Relaxed structures: Zn0.375Cd0.625Se/Zn0.5625Cd0.125Mg0.3125Se0.375Te0.625 on GaSb(001)

Each layer is strained to the substrate's lattice, and an alloy is one quasirandom cell.

Bulk Zn0.5625Cd0.125Mg0.3125Se0.375Te0.625, strained in its (001) plane (2 Cd, 5 Mg, 6 Se, 10 Te and 9 Zn atoms), relaxed in r2SCAN+rVV10:
32
Lattice="8.6394 0 0 0 8.6394 0 0 0 12.079" pbc="T T T"
Zn 0.003 0.148 0.62
Zn 4.303 0.152 0.612
Cd 4.392 4.201 0.741
Zn 8.595 4.175 0.724
Te 6.47 0.124 2.087
Te 2.158 0.137 2.163
Se 6.608 4.187 2.211
Te 2.068 4.182 2.306
Cd 6.496 6.437 3.61
Mg 2.135 6.513 3.741
Zn 2.157 2.114 3.92
Mg 6.506 2.217 3.884
Se 0.065 2.11 5.285
Se 4.27 2.118 5.263
Te 4.325 6.513 5.397
Te 8.627 6.521 5.43
Zn 0.018 0.147 6.771
Zn 4.298 0.143 6.766
Mg 4.391 4.144 6.865
Mg 8.559 4.142 6.867
Te 2.146 0.078 8.338
Te 6.485 0.149 8.252
Se 6.476 4.159 8.381
Te 2.155 4.281 8.465
Mg 6.507 6.39 9.66
Zn 2.133 6.524 9.827
Zn 6.487 2.195 9.909
Zn 2.134 2.157 9.987
Se 4.335 2.098 11.202
Se 8.607 2.189 11.29
Te 4.294 6.565 11.295
Te 0.026 6.462 11.392

A superlattice of the two layers (19 Cd, 7 Mg, 33 Se, 15 Te and 22 Zn atoms), relaxed in r2SCAN:
96
Lattice="8.6394 0 0 0 8.6394 0 0 0 35.2088" pbc="T T T"
Zn 0.01 0.194 0.735
Cd 4.327 0.169 0.729
Cd 0.028 4.172 0.762
Cd 4.292 4.156 0.772
Se 2.048 0.178 2.138
Se 6.606 0.185 2.128
Se 2.159 4.175 2.325
Se 6.481 4.163 2.27
Cd 2.112 6.548 3.542
Cd 6.525 6.532 3.506
Zn 6.526 2.122 3.642
Zn 2.111 2.113 3.659
Se 4.322 2.035 4.869
Se 8.632 2.155 5.001
Se 4.328 6.602 4.973
Se 8.627 6.484 5.102
Zn 4.318 0.028 6.295
Zn 8.625 0.024 6.315
Cd 4.318 4.288 6.3
Zn 8.628 4.296 6.323
Se 2.155 0.004 7.558
Se 6.471 0.005 7.571
Se 2.036 4.328 7.686
Se 6.592 4.327 7.697
Cd 2.112 2.12 9.139
Cd 6.52 2.119 9.15
Cd 2.113 6.534 9.168
Cd 6.518 6.535 9.178
Se 4.313 2.154 10.595
Se 0 2.037 10.721
Se 4.312 6.483 10.658
Se 0 6.605 10.783
Zn 0.007 0.033 12.144
Cd 4.32 4.288 12.144
Cd 8.634 4.294 12.127
Cd 4.307 0.029 12.164
Se 6.604 0.084 13.533
Se 2.03 0.083 13.564
Se 2.151 4.208 13.656
Se 6.482 4.218 13.666
Zn 6.529 2.105 14.936
Zn 2.107 2.121 14.959
Cd 2.097 6.486 15.023
Cd 6.54 6.515 15.02
Se 4.323 2.035 16.159
Se 8.63 2.154 16.32
Se 4.318 6.569 16.447
Se 8.637 6.437 16.618
Zn 0.021 0.07 17.713
Zn 4.299 0.076 17.656
Cd 4.393 4.209 17.715
Zn 8.58 4.195 17.787
Te 6.465 0.101 19.127
Te 2.176 0.1 19.222
Se 6.58 4.184 19.23
Te 2.086 4.195 19.316
Cd 6.499 6.42 20.651
Mg 2.157 6.494 20.799
Zn 2.159 2.118 20.916
Mg 6.494 2.213 20.885
Se 0.058 2.11 22.279
Se 4.27 2.117 22.27
Te 4.338 6.496 22.441
Te 8.635 6.5 22.459
Zn 0.02 0.146 23.77
Zn 4.301 0.144 23.774
Mg 4.398 4.121 23.885
Mg 8.566 4.116 23.886
Te 2.149 0.083 25.339
Te 6.488 0.151 25.256
Se 6.482 4.156 25.381
Te 2.162 4.278 25.471
Mg 6.505 6.385 26.644
Zn 2.138 6.528 26.828
Zn 6.489 2.201 26.906
Zn 2.149 2.157 26.995
Se 4.346 2.111 28.215
Se 8.61 2.19 28.28
Te 4.304 6.569 28.288
Te 0.019 6.467 28.369
Zn 8.623 0.146 29.684
Zn 4.317 0.152 29.689
Cd 4.379 4.221 29.837
Zn 8.598 4.183 29.778
Te 2.15 0.142 31.209
Te 6.475 0.133 31.178
Se 6.623 4.21 31.269
Te 2.039 4.21 31.383
Cd 6.553 6.437 32.696
Mg 2.121 6.547 32.811
Mg 6.52 2.26 32.94
Zn 2.115 2.115 32.962
Se 4.262 2.183 34.215
Se 0.054 2.068 34.355
Te 4.331 6.464 34.409
Te 0.015 6.594 34.553
